Relaxed point defects in LaGa2 (P6/mmm)

Each is one defect in a periodic cell, named by the atoms that it adds and removes. Nearby atoms may have rearranged, and its site needn't be the most stable one. Unless it was free, the lattice is the bulk crystal's, which may come from another functional.

One interstitial H atom (Ga24HLa12), relaxed in r2SCAN with the lattice free:
37
Lattice="4.2946 7.4385 0 4.2946 -7.4385 0 0 0 -13.4624" pbc="T T T"
La 2.165 -3.747 -13.441
La 0.066 0 -13.442
La 4.264 0 -13.442
La 2.165 3.636 -13.442
H 2.165 1.212 -13.029
Ga 4.32 -2.502 -11.255
Ga 6.46 1.203 -11.255
Ga 4.304 4.936 -11.255
Ga 6.46 -1.267 -11.175
Ga 2.165 1.212 -11.179
Ga 4.283 -4.97 -11.11
Ga 2.165 -1.301 -11.11
Ga 4.341 2.469 -11.11
La 4.32 -0.032 -8.967
La 2.165 3.701 -8.967
La 4.304 7.407 -8.967
La 2.165 -3.747 -8.948
Ga 4.312 -4.986 -6.721
Ga 4.309 -2.509 -6.694
Ga 2.165 -1.267 -6.721
Ga 6.46 -1.267 -6.742
Ga 2.165 1.212 -6.723
Ga 6.46 1.216 -6.694
Ga 4.313 2.452 -6.721
Ga 4.316 4.93 -6.694
La 2.165 -3.747 -4.457
La 4.319 -0.031 -4.474
La 2.165 3.7 -4.474
La 4.305 7.407 -4.474
Ga 6.46 -1.267 -2.275
Ga 2.165 1.212 -2.331
Ga 4.307 -4.983 -2.228
Ga 4.32 -2.503 -2.192
Ga 2.165 -1.274 -2.228
Ga 6.46 1.204 -2.192
Ga 4.318 2.456 -2.228
Ga 4.305 4.936 -2.192
